Relaxed structures from a DFT study of MeNH2 adsorbed on Si(100)-(2×1), with one H on each dimer atom

They can include metastable forms and reference structures, such as a clean host or a free molecule. Learned potentials proposed many of the starting structures, and made any amorphous part.

A slab (CH29NSi56), relaxed in r2SCAN+rVV10 with the first 32 atoms held:
87
Lattice="10.8715 0 0 0 10.8715 0 0 0 27" pbc="T T F"
H 0.806 0.806 5.006
H 6.239 0.804 5
H 1.912 1.912 5.006
H 7.35 1.914 5
H 3.524 3.524 5.006
H 8.957 3.522 5
H 4.63 4.63 5.006
H 10.068 4.632 5
H 0.804 6.239 5
H 6.242 6.242 5.006
H 7.348 7.348 5.006
H 1.914 7.35 5
H 3.522 8.957 5
H 8.959 8.959 5.006
H 4.632 10.068 5
H 10.066 10.066 5.006
Si 0 0 5.928
Si 5.436 0 5.928
Si 2.718 2.718 5.928
Si 8.154 2.718 5.928
Si 0 5.436 5.928
Si 5.436 5.436 5.928
Si 2.718 8.154 5.928
Si 8.154 8.154 5.928
Si 4.077 1.359 7.287
Si 9.513 1.359 7.287
Si 1.359 4.077 7.287
Si 6.795 4.077 7.287
Si 4.077 6.795 7.287
Si 9.513 6.795 7.287
Si 1.359 9.513 7.287
Si 6.795 9.513 7.287
Si 8.129 0.024 8.643
Si 5.457 2.695 8.644
Si 10.85 2.741 8.644
Si 8.18 5.412 8.643
Si 2.695 5.457 8.644
Si 0.024 8.128 8.643
Si 5.412 8.179 8.643
Si 2.741 10.851 8.645
Si 1.362 1.363 9.922
Si 4.075 4.075 9.92
Si 6.796 6.796 9.913
Si 9.512 9.511 9.912
Si 6.792 1.359 10.084
Si 9.516 4.077 10.085
Si 1.359 6.792 10.084
Si 4.077 9.516 10.085
Si 2.719 2.72 11.249
Si 5.439 5.437 11.225
Si 8.153 8.154 11.23
Si -0.001 10.869 11.225
Si 5.432 0.005 11.491
Si 8.152 2.72 11.479
Si 0.005 5.433 11.492
Si 2.719 8.153 11.479
Si 9.587 1.28 12.712
Si 4.001 1.44 12.746
Si 1.44 4.003 12.748
Si 6.712 4.15 12.718
Si 4.153 6.715 12.714
Si 9.435 6.871 12.723
Si 6.87 9.436 12.723
Si 1.283 9.588 12.716
Si 2.205 0.499 13.947
Si 0.499 2.199 13.941
Si 7.643 5.939 13.935
Si 5.94 7.643 13.935
Si 10.365 8.662 13.936
Si 8.662 10.365 13.937
Si 4.934 3.231 13.962
Si 3.238 4.936 13.959
H 2.565 0.077 15.334
H 0.068 2.555 15.327
H 5.382 2.858 15.332
H 2.872 5.395 15.331
H 8.018 5.563 15.332
H 5.561 8.017 15.331
H 10.744 8.288 15.332
H 8.289 10.746 15.333
N 2.617 2.862 16.558
H 1.871 3.547 16.569
H 2.188 1.971 16.778
H 4.11 4.139 17.274
H 4.401 2.43 17.559
C 3.63 3.201 17.555
H 3.245 3.306 18.577

A slab (CH29NSi56), relaxed in r2SCAN+rVV10 with the first 32 atoms held:
87
Lattice="10.8715 0 0 0 10.8715 0 0 0 27" pbc="T T F"
H 0.806 0.806 5.006
H 6.239 0.804 5
H 1.912 1.912 5.006
H 7.35 1.914 5
H 3.524 3.524 5.006
H 8.957 3.522 5
H 4.63 4.63 5.006
H 10.068 4.632 5
H 0.804 6.239 5
H 6.242 6.242 5.006
H 7.348 7.348 5.006
H 1.914 7.35 5
H 3.522 8.957 5
H 8.959 8.959 5.006
H 4.632 10.068 5
H 10.066 10.066 5.006
Si 0 0 5.928
Si 5.436 0 5.928
Si 2.718 2.718 5.928
Si 8.154 2.718 5.928
Si 0 5.436 5.928
Si 5.436 5.436 5.928
Si 2.718 8.154 5.928
Si 8.154 8.154 5.928
Si 4.077 1.359 7.287
Si 9.513 1.359 7.287
Si 1.359 4.077 7.287
Si 6.795 4.077 7.287
Si 4.077 6.795 7.287
Si 9.513 6.795 7.287
Si 1.359 9.513 7.287
Si 6.795 9.513 7.287
Si 8.132 0.024 8.644
Si 5.463 2.695 8.643
Si 10.847 2.74 8.644
Si 8.177 5.409 8.643
Si 2.696 5.459 8.643
Si 0.022 8.134 8.644
Si 5.413 8.177 8.643
Si 2.738 10.85 8.644
Si 1.351 1.356 9.92
Si 4.08 4.078 9.915
Si 6.794 6.791 9.915
Si 9.516 9.519 9.921
Si 6.803 1.364 10.087
Si 9.507 4.069 10.087
Si 1.357 6.795 10.081
Si 4.078 9.515 10.08
Si 2.718 2.717 11.222
Si 5.438 5.434 11.236
Si 8.155 8.151 11.224
Si 10.856 0.015 11.252
Si 5.441 0.003 11.477
Si 8.157 2.714 11.507
Si 10.869 5.43 11.476
Si 2.716 8.158 11.477
Si 4.001 1.434 12.712
Si 1.433 3.995 12.711
Si 6.718 4.154 12.738
Si 4.149 6.725 12.716
Si 9.438 6.867 12.714
Si 6.875 9.436 12.713
Si 1.284 9.592 12.718
Si 9.584 1.293 12.777
Si 2.219 0.506 13.936
Si 4.903 3.237 13.931
Si 3.209 4.94 13.929
Si 7.64 5.961 13.936
Si 5.936 7.657 13.933
Si 10.375 8.646 13.935
Si 8.668 10.338 13.945
Si 0.525 2.213 13.955
H 2.609 0.126 15.327
H 5.239 2.861 15.338
H 2.833 5.31 15.327
H 8.017 5.62 15.343
H 5.563 8.038 15.329
H 10.749 8.265 15.33
H 0.229 2.612 15.357
H 8.271 10.636 15.354
H 7.402 1.892 15.536
N 8.132 2.581 15.674
H 7.661 3.476 15.728
H 9.393 1.382 16.842
C 8.833 2.314 16.93
H 9.555 3.111 17.112
H 8.178 2.238 17.807

A slab (CH29NSi56), relaxed in r2SCAN+rVV10 with the first 32 atoms held:
87
Lattice="10.8715 0 0 0 10.8715 0 0 0 27" pbc="T T F"
H 0.806 0.806 5.006
H 6.239 0.804 5
H 1.912 1.912 5.006
H 7.35 1.914 5
H 3.524 3.524 5.006
H 8.957 3.522 5
H 4.63 4.63 5.006
H 10.068 4.632 5
H 0.804 6.239 5
H 6.242 6.242 5.006
H 7.348 7.348 5.006
H 1.914 7.35 5
H 3.522 8.957 5
H 8.959 8.959 5.006
H 4.632 10.068 5
H 10.066 10.066 5.006
Si 0 0 5.928
Si 5.436 0 5.928
Si 2.718 2.718 5.928
Si 8.154 2.718 5.928
Si 0 5.436 5.928
Si 5.436 5.436 5.928
Si 2.718 8.154 5.928
Si 8.154 8.154 5.928
Si 4.077 1.359 7.287
Si 9.513 1.359 7.287
Si 1.359 4.077 7.287
Si 6.795 4.077 7.287
Si 4.077 6.795 7.287
Si 9.513 6.795 7.287
Si 1.359 9.513 7.287
Si 6.795 9.513 7.287
Si 8.129 0.024 8.643
Si 5.457 2.695 8.644
Si 10.85 2.741 8.644
Si 8.18 5.412 8.643
Si 2.695 5.457 8.644
Si 0.024 8.128 8.643
Si 5.412 8.179 8.643
Si 2.741 10.851 8.645
Si 1.362 1.363 9.922
Si 4.075 4.075 9.921
Si 6.796 6.796 9.913
Si 9.512 9.511 9.912
Si 6.792 1.359 10.084
Si 9.516 4.077 10.085
Si 1.359 6.792 10.084
Si 4.077 9.516 10.085
Si 2.719 2.72 11.249
Si 5.438 5.436 11.225
Si 8.153 8.154 11.23
Si -0.001 10.869 11.225
Si 5.432 0.005 11.492
Si 8.152 2.72 11.479
Si 0.004 5.433 11.492
Si 2.719 8.153 11.479
Si 9.587 1.28 12.713
Si 4.001 1.44 12.746
Si 1.439 4.003 12.749
Si 6.712 4.15 12.718
Si 4.152 6.715 12.714
Si 9.435 6.87 12.723
Si 6.87 9.436 12.723
Si 1.283 9.588 12.716
Si 2.204 0.5 13.948
Si 0.499 2.199 13.942
Si 7.643 5.939 13.935
Si 5.94 7.643 13.935
Si 10.365 8.662 13.936
Si 8.662 10.365 13.937
Si 4.934 3.231 13.963
Si 3.238 4.936 13.959
H 2.565 0.077 15.335
H 0.067 2.556 15.327
H 5.38 2.857 15.333
H 2.872 5.395 15.332
H 8.018 5.563 15.332
H 5.561 8.017 15.332
H 10.744 8.288 15.333
H 8.289 10.746 15.333
N 2.608 2.864 16.566
H 1.866 3.553 16.578
H 2.174 1.976 16.787
H 4.109 4.133 17.283
H 4.392 2.422 17.565
C 3.625 3.196 17.563
H 3.241 3.302 18.585

A slab (CH29NSi56), relaxed in r2SCAN+rVV10 with the first 32 atoms held:
87
Lattice="10.8715 0 0 0 10.8715 0 0 0 27" pbc="T T F"
H 0.806 0.806 5.006
H 6.239 0.804 5
H 1.912 1.912 5.006
H 7.35 1.914 5
H 3.524 3.524 5.006
H 8.957 3.522 5
H 4.63 4.63 5.006
H 10.068 4.632 5
H 0.804 6.239 5
H 6.242 6.242 5.006
H 7.348 7.348 5.006
H 1.914 7.35 5
H 3.522 8.957 5
H 8.959 8.959 5.006
H 4.632 10.068 5
H 10.066 10.066 5.006
Si 0 0 5.928
Si 5.436 0 5.928
Si 2.718 2.718 5.928
Si 8.154 2.718 5.928
Si 0 5.436 5.928
Si 5.436 5.436 5.928
Si 2.718 8.154 5.928
Si 8.154 8.154 5.928
Si 4.077 1.359 7.287
Si 9.513 1.359 7.287
Si 1.359 4.077 7.287
Si 6.795 4.077 7.287
Si 4.077 6.795 7.287
Si 9.513 6.795 7.287
Si 1.359 9.513 7.287
Si 6.795 9.513 7.287
Si 8.132 0.021 8.644
Si 5.458 2.695 8.643
Si 10.848 2.744 8.644
Si 8.179 5.414 8.644
Si 2.692 5.46 8.644
Si 0.022 8.13 8.644
Si 5.416 8.176 8.644
Si 2.741 10.85 8.643
Si 1.36 1.363 9.916
Si 4.074 4.077 9.915
Si 6.802 6.799 9.92
Si 9.51 9.507 9.921
Si 6.796 1.36 10.081
Si 9.518 4.085 10.087
Si 1.352 6.79 10.087
Si 4.076 9.511 10.08
Si 10.87 0.003 11.224
Si 2.716 2.721 11.238
Si 5.436 5.437 11.222
Si 8.168 8.14 11.25
Si 8.156 2.724 11.477
Si 10.869 5.44 11.507
Si 2.713 8.151 11.477
Si 5.438 10.869 11.477
Si 9.588 1.287 12.714
Si 4.005 1.43 12.717
Si 1.435 4.001 12.741
Si 6.721 4.159 12.713
Si 4.154 6.72 12.713
Si 6.87 9.435 12.718
Si 1.28 9.59 12.713
Si 9.441 6.863 12.774
Si 2.217 0.498 13.934
Si 0.513 2.194 13.937
Si 4.945 3.215 13.93
Si 3.25 4.919 13.932
Si 5.935 7.648 13.936
Si 10.358 8.687 13.945
Si 8.651 10.379 13.935
Si 7.63 5.941 13.955
H 2.59 0.118 15.33
H 0.134 2.534 15.343
H 5.321 2.845 15.328
H 2.915 5.295 15.339
H 5.546 8.029 15.328
H 8.277 10.76 15.33
H 7.929 5.544 15.356
H 10.752 8.389 15.353
H 0.762 6.252 15.559
N 0.024 5.57 15.694
H 0.486 4.67 15.75
C 10.194 5.847 16.948
H 9.649 6.788 16.859
H 9.458 5.062 17.128
H 10.847 5.912 17.827
